Relaxed structures: InAs/In0.625Ga0.375As0.625P0.375 on InAs0.75P0.25(001)

Each layer is strained to the substrate's lattice, and an alloy is one quasirandom cell.

Bulk In0.625Ga0.375As0.625P0.375, strained in its (001) plane (10 As, 6 Ga, 10 In and 6 P atoms), relaxed in r2SCAN+rVV10:
32
Lattice="8.5362 0 0 0 8.5362 0 0 0 11.2799" pbc="T T T"
Ga 4.307 4.308 0.675
Ga 8.496 4.359 0.716
In 4.347 8.508 0.714
In 8.453 8.454 0.759
As 2.148 4.395 1.983
As 6.388 4.281 2.106
As 2.147 8.427 2.128
P 6.385 8.528 2.247
In 2.132 2.174 3.446
Ga 6.396 2.102 3.452
Ga 2.197 6.38 3.465
Ga 6.349 6.435 3.466
As 0.007 6.411 4.732
P 4.269 6.412 4.737
As 4.371 2.12 4.858
As 8.427 2.117 4.855
In 4.31 4.354 6.243
In 8.494 4.309 6.289
In 4.261 8.445 6.321
In 0.01 8.486 6.367
As 2.149 4.274 7.719
As 6.387 4.391 7.831
P 2.151 8.518 7.799
As 6.388 8.408 7.903
In 2.186 2.123 9.225
In 6.357 2.169 9.246
In 2.137 6.4 9.259
Ga 6.394 6.357 9.298
P 4.378 6.312 10.608
P 8.422 6.312 10.601
As 0.004 2.224 10.714
P 4.27 2.232 10.716

A superlattice of the two layers (40 As, 11 Ga, 37 In and 8 P atoms), relaxed in r2SCAN:
96
Lattice="8.5362 0 0 0 8.5362 0 0 0 35.3601" pbc="T T T"
In 4.297 4.325 0.714
In 8.503 4.295 0.744
In 4.283 8.479 0.687
In 8.519 8.507 0.715
As 2.141 4.274 2.233
As 2.141 8.528 2.228
As 6.392 4.293 2.298
As 6.393 8.509 2.266
In 2.143 2.132 3.772
In 6.392 2.125 3.788
In 2.134 6.401 3.788
In 6.4 6.409 3.841
As 0.004 2.133 5.319
As 4.263 2.132 5.337
As 0.013 6.4 5.351
As 4.253 6.4 5.354
In 0.004 0.006 6.876
In 4.263 0.002 6.883
In 0.003 4.258 6.882
In 4.265 4.262 6.889
As 2.132 0 8.421
As 6.404 -0.001 8.416
As 2.132 4.264 8.435
As 6.404 4.265 8.43
In 2.134 2.124 9.967
In 6.403 2.125 9.969
In 2.134 6.409 9.968
In 6.403 6.408 9.969
As 0.004 2.116 11.507
As 4.265 2.116 11.507
As 0.003 6.418 11.513
As 4.266 6.417 11.515
In 0.011 4.264 13.02
In 4.258 4.261 13.024
In 0.005 0.003 13.082
In 4.265 0.004 13.084
As 6.405 4.252 14.53
As 2.133 0.006 14.649
As 6.405 0.016 14.63
As 2.133 4.262 14.571
In 6.412 2.182 16.146
In 2.136 6.368 16.147
In 6.402 6.356 16.086
In 2.127 2.17 16.168
As 4.28 2.239 17.694
As 8.527 2.235 17.724
As 4.299 6.308 17.656
As 8.507 6.308 17.657
Ga 4.298 4.291 19.088
Ga 8.509 4.305 19.103
In 4.332 8.528 19.101
In 8.472 8.511 19.125
As 2.144 4.363 20.404
As 6.395 4.274 20.5
As 2.144 8.446 20.54
P 6.392 8.534 20.621
Ga 6.396 2.094 21.859
In 2.134 2.166 21.896
Ga 2.19 6.38 21.861
Ga 6.358 6.441 21.859
As 0.006 6.413 23.147
P 4.272 6.413 23.138
As 4.383 2.121 23.286
As 8.417 2.117 23.285
In 8.489 4.313 24.717
In 4.315 4.36 24.668
In 4.264 8.441 24.743
In 0.007 8.483 24.795
As 2.149 4.276 26.149
P 2.152 8.519 26.225
As 6.386 4.394 26.273
As 6.387 8.406 26.337
In 2.185 2.122 27.664
In 6.359 2.167 27.69
In 2.137 6.403 27.693
Ga 6.393 6.362 27.744
P 8.423 6.32 29.047
P 4.376 6.32 29.053
As 0.006 2.221 29.169
P 4.269 2.228 29.165
Ga 4.305 4.313 30.4
Ga 8.497 4.368 30.446
In 4.345 8.507 30.463
In 8.452 8.451 30.509
As 2.149 4.407 31.717
As 6.384 4.287 31.832
As 2.147 8.415 31.889
P 6.382 8.525 32.009
Ga 6.395 2.121 33.193
In 2.129 2.184 33.172
Ga 2.205 6.369 33.242
Ga 6.339 6.418 33.23
P 4.276 6.387 34.535
As 8.534 6.385 34.508
As 4.361 2.149 34.591
As 8.434 2.148 34.59
